Relaxed structures: bilayer Nb3RhSe8

The layers stand free in vacuum.

The bilayer (6 Nb, 2 Rh and 16 Se atoms), relaxed in r2SCAN+rVV10:
24
Lattice="6.943 0.0063 0 -3.4752 6.0279 0 0 0 25.92" pbc="T T F"
Se 1.803 4.978 8.048
Se -0.03 2.093 8.178
Se -1.685 5.125 8.232
Se 3.517 1.85 8.432
Nb 1.702 3.131 9.825
Rh 0.171 5.779 9.821
Nb 3.296 6.031 9.811
Nb -1.612 3.187 9.851
Se 1.897 0.912 11.215
Se 5.133 1.036 11.429
Se 3.454 4.119 11.476
Se 0.054 3.966 11.591
Se -0.057 1.859 14.311
Se 3.428 2.034 14.497
Se -1.694 5.028 14.45
Se 1.71 4.784 14.711
Nb 0.047 0.032 16.101
Nb 3.355 0.097 16.109
Rh 1.574 2.683 16.093
Nb -1.549 2.93 16.061
Se 3.325 3.844 17.482
Se 5.241 1.027 17.746
Se 0.084 3.97 17.684
Se 1.705 0.87 17.872

One layer alone (3 Nb, 1 Rh and 8 Se atoms), relaxed in r2SCAN+rVV10:
12
Lattice="6.943 0.0063 0 -3.4752 6.0279 0 0 0 25.92" pbc="T T F"
Se -0.054 1.877 14.317
Se -1.695 5.024 14.441
Se 3.429 2.034 14.497
Se 1.704 4.778 14.703
Nb 0.05 0.03 16.093
Nb 3.36 0.098 16.109
Rh 1.575 2.682 16.093
Nb -1.548 2.933 16.076
Se 3.322 3.846 17.484
Se 5.237 1.021 17.746
Se 0.088 3.968 17.689
Se 1.701 0.868 17.869
